Relaxed structures from a DFT study of the gas-phase silylation Cu(acac)2 + SiH4 → Cu(SiH3)(acac) + Hacac; Hacac: acetylacetone (enol), acac: acetylacetonate

They can include metastable forms and fragments. Learned potentials proposed many of the starting structures.

The products' complex (10 C, 1 Cu, 18 H, 4 O and 1 Si atoms, doublet), relaxed in ωB97X-D3(BJ):
34
pbc="F F F"
Cu 0.84 0.008 -0.777
C -0.312 -1.624 5.263
H 0.649 -1.931 5.706
H -0.661 -0.738 5.816
H -1.042 -2.436 5.37
C -0.099 -1.26 3.829
O 0.769 -0.28 3.652
C -0.738 -1.883 2.78
H -1.441 -2.688 2.989
C -0.488 -1.5 1.422
C -1.173 -2.201 0.288
H -1.708 -1.448 -0.311
H -1.864 -2.981 0.632
H -0.399 -2.647 -0.357
O 0.321 -0.567 1.162
C -2.763 2.073 -1.821
H -3.036 2.442 -0.82
H -3.377 1.181 -2.019
H -2.991 2.845 -2.568
C -1.303 1.674 -1.815
O -0.986 0.78 -0.971
C -0.419 2.305 -2.71
H -0.833 3.061 -3.377
C 0.963 2.046 -2.802
C 1.79 2.824 -3.801
H 2.59 3.355 -3.264
H 1.194 3.544 -4.377
H 2.276 2.114 -4.488
O 1.615 1.202 -2.112
Si 2.613 -1.507 -0.813
H 2.264 -2.831 -0.195
H 3.762 -0.989 -0.008
H 0.836 -0.127 2.67
H 3.151 -1.814 -2.172
